Relaxed structures from a DFT study of gaseous WCl5(PMe3); name: pentachloro(trimethylphosphine)tungsten

They can include metastable forms and fragments. An ion may have rearranged or come apart. Learned potentials proposed many of the starting structures.

The neutral form of WCl5(PMe3) (3 C, 5 Cl, 9 H, 1 P and 1 W atoms, doublet), relaxed in ωB97X-D3(BJ):
19
pbc="F F F"
W -2.015 0.233 -0.875
Cl -1.945 -2.028 -1.406
Cl -1.981 2.436 -0.14
Cl -0.608 0.743 -2.631
Cl -2.787 -0.358 1.182
Cl -3.898 0.57 -2.12
C 1.307 -1.294 -0.677
P 0.303 -0.041 0.156
C 0.342 -0.535 1.898
C 1.289 1.475 0.109
H 2.315 -1.319 -0.237
H 0.825 -2.273 -0.564
H 1.374 -1.06 -1.747
H -0.17 -1.499 2.017
H 1.384 -0.624 2.24
H -0.183 0.216 2.504
H 1.355 1.839 -0.924
H 2.298 1.278 0.5
H 0.794 2.243 0.717

The cation of WCl5(PMe3) (3 C, 5 Cl, 9 H, 1 P and 1 W atoms, charge +1, singlet), relaxed in ωB97X-D3(BJ):
19
pbc="F F F"
W 0.396 2.141 0.51
Cl 0.526 4.245 1.225
Cl -0.486 2.536 -1.523
Cl 2.385 1.902 -0.504
Cl -1.695 1.84 1.346
Cl 1.303 1.187 2.342
C -0.454 -1.352 1.349
P -0.05 -0.343 -0.091
C -1.438 -0.543 -1.226
C 1.358 -1.155 -0.872
H -0.756 -2.35 0.998
H 0.422 -1.453 2.002
H -1.281 -0.905 1.915
H -1.658 -1.616 -1.328
H -2.326 -0.028 -0.836
H -1.184 -0.133 -2.212
H 1.104 -2.207 -1.069
H 2.231 -1.111 -0.206
H 1.604 -0.657 -1.819

The anion of WCl5(PMe3) (3 C, 5 Cl, 9 H, 1 P and 1 W atoms, charge -1, triplet), relaxed in ωB97X-D3(BJ):
19
pbc="F F F"
W 0.303 -1.512 1.494
Cl 0.477 -3.256 3.118
Cl -1.024 -2.841 0.044
Cl -1.629 -0.599 2.519
Cl 2.245 -2.216 0.341
Cl 1.644 -0.021 2.747
C 0.827 -0.051 -1.802
P -0.031 0.243 -0.229
C -1.758 0.471 -0.742
C 0.484 1.918 0.248
H 1.909 -0.075 -1.62
H 0.528 -1.042 -2.173
H 0.577 0.725 -2.542
H -2.351 0.756 0.138
H -1.836 1.243 -1.523
H -2.139 -0.489 -1.114
H -0.044 2.189 1.173
H 1.56 1.911 0.469
H 0.259 2.646 -0.547

The neutral form of WCl4(PMe3) (3 C, 4 Cl, 9 H, 1 P and 1 W atoms, triplet), relaxed in ωB97X-D3(BJ):
18
pbc="F F F"
W 0.011 -1.528 -1.671
Cl -1.456 -0.101 -2.668
Cl 2.239 -1.067 -1.767
Cl 0.023 -3.102 -3.387
Cl -0.756 -2.946 -0.061
C 1.059 -0.289 1.568
P -0.001 0.155 0.168
C 0.565 1.798 -0.342
C -1.638 0.431 0.893
H 1.019 0.48 2.354
H 2.093 -0.399 1.212
H 0.725 -1.253 1.977
H 1.59 1.718 -0.729
H -0.086 2.166 -1.147
H 0.544 2.503 0.502
H -1.594 1.18 1.697
H -2.323 0.775 0.105
H -2.015 -0.52 1.294

The cation of WCl4(PMe3) (3 C, 4 Cl, 9 H, 1 P and 1 W atoms, charge +1, doublet), relaxed in ωB97X-D3(BJ):
18
pbc="F F F"
W 0.025 -1.524 -1.703
Cl -1.247 -0.067 -2.771
Cl 2.148 -0.956 -1.924
Cl -0.051 -3.228 -3.175
Cl -0.72 -2.819 -0.045
C 1.066 -0.315 1.571
P -0.007 0.166 0.202
C 0.56 1.796 -0.332
C -1.661 0.407 0.879
H 1.038 0.458 2.353
H 2.099 -0.425 1.211
H 0.73 -1.27 1.997
H 1.591 1.732 -0.706
H -0.09 2.178 -1.131
H 0.529 2.491 0.52
H -1.629 1.163 1.677
H -2.34 0.751 0.085
H -2.042 -0.537 1.292

The anion of WCl4(PMe3) (3 C, 4 Cl, 9 H, 1 P and 1 W atoms, charge -1, quartet), relaxed in ωB97X-D3(BJ):
18
pbc="F F F"
W -2.213 -0.064 0.012
Cl -2.461 0.687 -2.259
Cl -2.691 2.161 0.774
Cl -2.43 -0.859 2.271
Cl -2.029 -2.35 -0.762
C 0.922 -1.211 1.091
P 0.145 0.013 0.002
C 0.836 1.607 0.526
C 0.883 -0.299 -1.625
H 2.021 -1.159 1.034
H 0.576 -1.031 2.118
H 0.565 -2.204 0.784
H 1.937 1.597 0.505
H 0.446 2.388 -0.141
H 0.472 1.824 1.54
H 0.512 0.462 -2.326
H 0.524 -1.279 -1.971
H 1.983 -0.282 -1.577
